Relaxed crystal structures

NaGa(SeO4)2 (C2/m), relaxed in r2SCAN+rVV10:
{"group": "C2/m", "cell": {"a": 8.023, "b": 5.389, "c": 6.996, "beta": 93.02}, "sites": [["Na", "2a", 0, 0, 0], ["Ga", "2c", 0, 0, 0.5], ["Se", "4i", 0.3683, 0, 0.7241], ["O", "4i", 0.2396, 0, 0.5319], ["O", "4i", 0.289, 0, 0.9299], ["O", "8j", 0.0105, 0.2504, 0.2923]]}

NaGa(SO4)2 (C2/m), relaxed in r2SCAN+rVV10:
{"group": "C2/m", "cell": {"a": 7.82, "b": 5.12, "c": 6.951, "beta": 92.89}, "sites": [["Na", "2a", 0, 0, 0], ["Ga", "2c", 0, 0, 0.5], ["S", "4i", 0.3658, 0, 0.7212], ["O", "4i", 0.2434, 0, 0.5516], ["O", "4i", 0.2895, 0, 0.905], ["O", "8j", 0.0225, 0.2635, 0.2948]]}

NaIn(SeO4)2 (C2/m), relaxed in r2SCAN+rVV10:
{"group": "C2/m", "cell": {"a": 8.275, "b": 5.574, "c": 7.153, "beta": 91.6}, "sites": [["Na", "2a", 0, 0, 0], ["In", "2c", 0, 0, 0.5], ["Se", "4i", 0.3672, 0, 0.7359], ["O", "4i", 0.2549, 0, 0.5409], ["O", "4i", 0.2752, 0, 0.9302], ["O", "8j", 0.0151, 0.2582, 0.2749]]}

NaTl(SO4)2 (C2/m), relaxed in r2SCAN+rVV10:
{"group": "C2/m", "cell": {"a": 8.127, "b": 5.369, "c": 7.208, "beta": 88.57}, "sites": [["Na", "2a", 0, 0, 0], ["Tl", "2c", 0, 0, 0.5], ["S", "4i", 0.3652, 0, 0.2656], ["O", "4i", 0.266, 0, 0.1035], ["O", "4i", 0.2711, 0, 0.4461], ["O", "8j", 0.0256, 0.274, 0.7349]]}

NaY(SO4)2 (C2/m), relaxed in r2SCAN+rVV10:
{"group": "C2/m", "cell": {"a": 8.247, "b": 5.416, "c": 7.268, "beta": 90.52}, "sites": [["Na", "2a", 0, 0, 0], ["Y", "2c", 0, 0, 0.5], ["S", "4i", 0.3637, 0, 0.2537], ["O", "4i", 0.2717, 0, 0.0847], ["O", "4i", 0.2605, 0, 0.4213], ["O", "8j", 0.0305, 0.2763, 0.7329]]}

NaAl(SO4)2 (C2/m), relaxed in r2SCAN+rVV10:
{"group": "C2/m", "cell": {"a": 7.793, "b": 5.039, "c": 6.91, "beta": 93.06}, "sites": [["Na", "2a", 0, 0, 0], ["Al", "2c", 0, 0, 0.5], ["S", "4i", 0.3644, 0, 0.7191], ["O", "4i", 0.2335, 0, 0.5569], ["O", "4i", 0.2963, 0, 0.9085], ["O", "8j", 0.0252, 0.2603, 0.3036]]}

NaSc(SO4)2 (C2/m), relaxed in r2SCAN+rVV10:
{"group": "C2/m", "cell": {"a": 8.16, "b": 5.302, "c": 7.021, "beta": 90.67}, "sites": [["Na", "2a", 0, 0, 0], ["Sc", "2c", 0, 0, 0.5], ["S", "4i", 0.3603, 0, 0.7357], ["O", "4i", 0.2441, 0, 0.5716], ["O", "4i", 0.2811, 0, 0.9176], ["O", "8j", 0.0332, 0.2719, 0.2847]]}
